Relaxed structures from a DFT study of these cases:
- a 2-atom Ru cluster on bare monoclinic HfO2(-111)
- a single Ru adatom on bare monoclinic HfO2(-111)
- a 3-atom Ru cluster on bare monoclinic HfO2(-111)
- a 4-atom Ru cluster on bare monoclinic HfO2(-111)
- a 5-atom Ru cluster on bare monoclinic HfO2(-111)
- a 6-atom Ru cluster on bare monoclinic HfO2(-111)

They can include metastable forms and reference structures, such as a clean host or a free molecule. Learned potentials proposed many of the starting structures, and made any amorphous part.

A slab (Hf36O72Ru6), relaxed in rev-vdW-DF2 with the first 36 atoms held:
114
Lattice="11.8704 0 0 -4.9449 11.0328 0 0 0 27.3" pbc="T T F"
O 7.924 3.174 2
O 2.319 6.852 2
O -3.286 10.529 2
O 10.59 0.416 2.448
O 4.985 4.093 2.448
O -0.62 7.771 2.448
O 4.385 0.5 2.553
O -1.22 4.177 2.553
O 5.045 7.855 2.553
O 8.164 0.628 2.949
Hf 9.442 2.306 2.904
O 2.559 4.306 2.949
Hf 3.837 5.984 2.904
O -3.046 7.983 2.949
Hf -1.768 9.662 2.904
O 1.771 1.988 3.136
O 8.036 5.665 3.136
O 2.431 9.343 3.136
Hf 3.79 2.556 3.16
Hf -1.815 6.234 3.16
Hf 4.451 9.911 3.16
Hf 6.25 0.095 3.445
Hf 0.579 0.316 3.425
Hf 0.645 3.772 3.445
Hf 6.844 3.994 3.425
Hf 6.91 7.45 3.445
Hf 1.239 7.671 3.425
O 5.826 2.098 3.943
O 0.221 5.776 3.943
O 6.486 9.454 3.943
O -0.571 2.208 4.154
O 5.695 5.886 4.154
O 0.09 9.564 4.154
O 8.513 3.06 4.492
O 2.908 6.738 4.492
O -2.697 10.416 4.492
O 3.733 2.898 5.149
O -1.884 6.573 5.127
O 4.383 10.217 5.15
O 6.639 0.18 5.514
O 1.029 3.829 5.517
O 7.288 7.54 5.506
O 0.232 0.26 5.737
O 0.884 7.63 5.737
O 6.494 3.936 5.752
Hf 5.477 2.026 6.043
Hf 6.139 9.371 6.046
Hf -0.113 5.705 6.071
O 4.209 0.427 6.208
Hf -0.291 2.232 6.296
O -1.379 4.087 6.265
Hf 5.997 5.92 6.32
O 4.884 7.779 6.303
Hf 0.376 9.591 6.302
O 9.614 1.663 6.538
Hf 8.531 3.523 6.501
Hf 2.913 7.179 6.538
Hf -2.675 10.882 6.487
O 4.066 5.345 6.604
O -1.569 9.047 6.609
Hf 8.367 0.074 6.767
Hf 2.762 3.793 6.789
Hf -2.837 7.425 6.76
O 1.761 1.829 7.089
O 8.046 5.504 7.066
O 2.421 9.177 7.087
O 1.652 5.607 7.243
O 7.209 1.916 7.327
O -3.994 9.276 7.318
O -1.164 6.583 7.596
O 4.526 2.856 7.69
O 5.215 10.296 7.672
O 0.428 10.147 8.342
O -0.357 2.44 8.368
O 6.044 6.287 8.368
O -2.396 10.933 8.64
O 8.821 3.562 8.657
O 3.236 7.296 8.756
O 2.404 3.656 8.861
O -3.18 7.333 8.905
O 3.091 11.017 8.865
O 0.754 7.528 9.194
Hf 1.451 1.747 9.292
O -0.074 5.024 9.276
Hf 2.062 9.081 9.333
Hf 7.6 1.97 9.389
Hf 7.691 5.406 9.387
Hf -3.604 9.345 9.376
Hf 1.857 5.682 9.548
Hf -1.144 6.861 9.637
Hf 5.181 10.664 9.642
Hf 4.478 3.153 9.664
O 6.503 3.746 9.752
O 6.342 8.822 9.805
O 0.281 0.115 9.858
Hf -1.242 3.491 9.875
Hf 5.044 7.203 9.913
Hf -0.602 10.812 9.904
O 5.719 1.402 9.959
O 4.032 5.163 10.109
O 9.467 1.603 10.309
O -1.748 8.988 10.279
O 3.257 1.612 10.376
O -2.329 5.291 10.417
O 3.96 9.234 10.469
O 0.43 2.731 10.869
O 0.896 9.869 10.945
O 6.731 6.271 10.951
Ru 1.442 4.143 11.916
Ru 3.272 5.609 11.946
Ru 0.762 6.308 12.122
Ru 1.522 8.432 12.174
Ru 3.75 8.121 12.264
Ru 5.404 6.508 12.447

A slab (Hf36O72Ru6), relaxed in PBEsol with the first 36 atoms held:
114
Lattice="11.8704 0 0 -4.9449 11.0328 0 0 0 27.3" pbc="T T F"
O 7.924 3.174 2
O 2.319 6.852 2
O -3.286 10.529 2
O 10.59 0.416 2.448
O 4.985 4.093 2.448
O -0.62 7.771 2.448
O 4.385 0.5 2.553
O -1.22 4.177 2.553
O 5.045 7.855 2.553
O 8.164 0.628 2.949
Hf 9.442 2.306 2.904
O 2.559 4.306 2.949
Hf 3.837 5.984 2.904
O -3.046 7.983 2.949
Hf -1.768 9.662 2.904
O 1.771 1.988 3.136
O 8.036 5.665 3.136
O 2.431 9.343 3.136
Hf 3.79 2.556 3.16
Hf -1.815 6.234 3.16
Hf 4.451 9.911 3.16
Hf 6.25 0.095 3.445
Hf 0.579 0.316 3.425
Hf 0.645 3.772 3.445
Hf 6.844 3.994 3.425
Hf 6.91 7.45 3.445
Hf 1.239 7.671 3.425
O 5.826 2.098 3.943
O 0.221 5.776 3.943
O 6.486 9.454 3.943
O -0.571 2.208 4.154
O 5.695 5.886 4.154
O 0.09 9.564 4.154
O 8.513 3.06 4.492
O 2.908 6.738 4.492
O -2.697 10.416 4.492
O 3.712 2.891 5.102
O -1.872 6.558 5.137
O 4.403 10.248 5.137
O 6.63 0.133 5.497
O 1.014 3.869 5.487
O 7.303 7.538 5.504
O 0.233 0.257 5.732
O 6.495 3.958 5.719
O 0.901 7.626 5.726
Hf 5.481 2.02 6.04
Hf -0.128 5.695 6.023
Hf 6.147 9.382 6.032
O 4.222 0.41 6.238
O 4.877 7.789 6.175
Hf -0.272 2.244 6.283
O -1.38 4.104 6.254
Hf 5.984 5.918 6.273
Hf 0.376 9.591 6.285
Hf 8.529 3.499 6.506
Hf 2.943 7.217 6.473
O -1.588 9.032 6.547
Hf -2.676 10.896 6.498
O 9.676 1.659 6.559
O 4.038 5.386 6.588
Hf 8.383 0.107 6.747
Hf 2.764 3.762 6.715
Hf -2.832 7.446 6.745
O 1.75 1.844 7.038
O 8.045 5.498 7.055
O 2.442 9.194 7.074
O 7.261 1.909 7.16
O 1.618 5.614 7.273
O -3.983 9.282 7.303
O 4.444 2.948 7.512
O -1.062 6.607 7.638
O 5.195 10.225 7.668
O -0.28 2.651 8.326
O 6.065 6.496 8.282
O 0.355 9.827 8.34
O 3.236 7.27 8.62
O 8.81 3.507 8.658
O -2.376 10.953 8.656
O 8.053 0.012 8.839
O 2.394 3.663 8.84
O -3.172 7.341 8.839
O 5.471 1.354 9.127
O 6.365 3.848 9.192
Hf 7.762 5.387 9.248
Hf 1.983 5.691 9.312
Hf 2.142 9.078 9.258
Hf -3.594 9.343 9.35
Hf 1.366 1.797 9.38
Hf 7.384 1.965 9.389
Hf 4.413 3.289 9.543
Hf -1.114 6.915 9.603
Hf 5.144 10.555 9.637
O 0.227 0.081 9.666
O 0.087 5.151 9.8
O 0.93 7.473 9.755
Hf -0.572 10.836 9.835
Hf -1.23 3.469 9.909
Hf 5.093 7.1 9.865
O 6.408 8.764 9.964
O 3.841 5.321 10.179
O -1.734 8.947 10.234
O 9.631 1.551 10.316
O -2.305 5.388 10.289
O 3.958 9.004 10.314
O 3.276 1.671 10.485
O 0.346 2.635 10.805
O 6.517 5.953 10.821
O 1.099 10.025 10.833
Ru 6.514 3.869 11.542
Ru 8.275 2.22 11.809
Ru 6.494 0.583 11.912
Ru 4.825 2.135 11.925
Ru 5.8 3.257 13.716
Ru 7.4 1.683 13.846

A slab (Hf36O72Ru6, net moment 2 μB), relaxed in rev-vdW-DF2 with the first 36 atoms held:
114
Lattice="11.8704 0 0 -4.9449 11.0328 0 0 0 27.3" pbc="T T F"
O 7.924 3.174 2
O 2.319 6.852 2
O -3.286 10.529 2
O 10.59 0.416 2.448
O 4.985 4.093 2.448
O -0.62 7.771 2.448
O 4.385 0.5 2.553
O -1.22 4.177 2.553
O 5.045 7.855 2.553
O 8.164 0.628 2.949
Hf 9.442 2.306 2.904
O 2.559 4.306 2.949
Hf 3.837 5.984 2.904
O -3.046 7.983 2.949
Hf -1.768 9.662 2.904
O 1.771 1.988 3.136
O 8.036 5.665 3.136
O 2.431 9.343 3.136
Hf 3.79 2.556 3.16
Hf -1.815 6.234 3.16
Hf 4.451 9.911 3.16
Hf 6.25 0.095 3.445
Hf 0.579 0.316 3.425
Hf 0.645 3.772 3.445
Hf 6.844 3.994 3.425
Hf 6.91 7.45 3.445
Hf 1.239 7.671 3.425
O 5.826 2.098 3.943
O 0.221 5.776 3.943
O 6.486 9.454 3.943
O -0.571 2.208 4.154
O 5.695 5.886 4.154
O 0.09 9.564 4.154
O 8.513 3.06 4.492
O 2.908 6.738 4.492
O -2.697 10.416 4.492
O 3.711 2.896 5.119
O -1.877 6.557 5.152
O 4.4 10.251 5.15
O 6.635 0.137 5.51
O 1.021 3.87 5.503
O 7.307 7.539 5.518
O 6.493 3.957 5.739
O 0.896 7.621 5.746
O 0.228 0.256 5.753
Hf -0.125 5.697 6.046
Hf 5.481 2.027 6.062
Hf 6.147 9.384 6.055
O 4.873 7.788 6.194
O 4.221 0.411 6.259
Hf -0.272 2.247 6.311
O -1.384 4.103 6.273
Hf 5.982 5.919 6.298
Hf 0.375 9.591 6.307
Hf 8.526 3.495 6.524
Hf 2.938 7.209 6.495
Hf -2.68 10.892 6.52
O 9.672 1.654 6.586
O 4.038 5.377 6.612
O -1.59 9.027 6.562
Hf 8.377 0.095 6.771
Hf 2.766 3.748 6.753
Hf -2.833 7.439 6.772
O 1.75 1.841 7.068
O 8.041 5.497 7.087
O 2.437 9.189 7.1
O 7.253 1.905 7.209
O 1.611 5.604 7.317
O -3.993 9.277 7.341
O 4.447 2.922 7.565
O -1.059 6.599 7.683
O 5.193 10.213 7.712
O 6.051 6.487 8.327
O -0.284 2.648 8.371
O 0.342 9.826 8.376
O 8.825 3.522 8.694
O 3.236 7.268 8.653
O -2.376 10.945 8.686
O 8.042 0.002 8.878
O 2.407 3.655 8.899
O -3.175 7.338 8.881
O 6.379 3.828 9.235
O 5.498 1.36 9.251
Hf 7.759 5.384 9.293
Hf 2.129 9.079 9.311
Hf 1.367 1.793 9.438
Hf 7.441 1.958 9.448
Hf 1.984 5.684 9.37
Hf -3.601 9.338 9.404
Hf 4.434 3.276 9.624
O 0.218 0.081 9.72
Hf -1.119 6.915 9.665
Hf 5.133 10.553 9.694
O 0.925 7.471 9.821
O 0.083 5.142 9.856
Hf 5.077 7.1 9.925
Hf -0.58 10.83 9.898
Hf -1.232 3.469 9.976
O 6.402 8.758 10.024
O 9.557 1.561 10.347
O 3.838 5.326 10.255
O -1.744 8.946 10.311
O -2.317 5.392 10.367
O 3.944 9 10.383
O 3.261 1.64 10.549
O 0.339 2.619 10.876
O 6.525 5.955 10.884
O 1.102 10.038 10.887
Ru 6.466 3.943 11.746
Ru 8.249 2.322 11.943
Ru 6.484 0.614 12.005
Ru 4.771 2.14 12.054
Ru 5.735 3.284 13.86
Ru 7.398 1.712 13.963
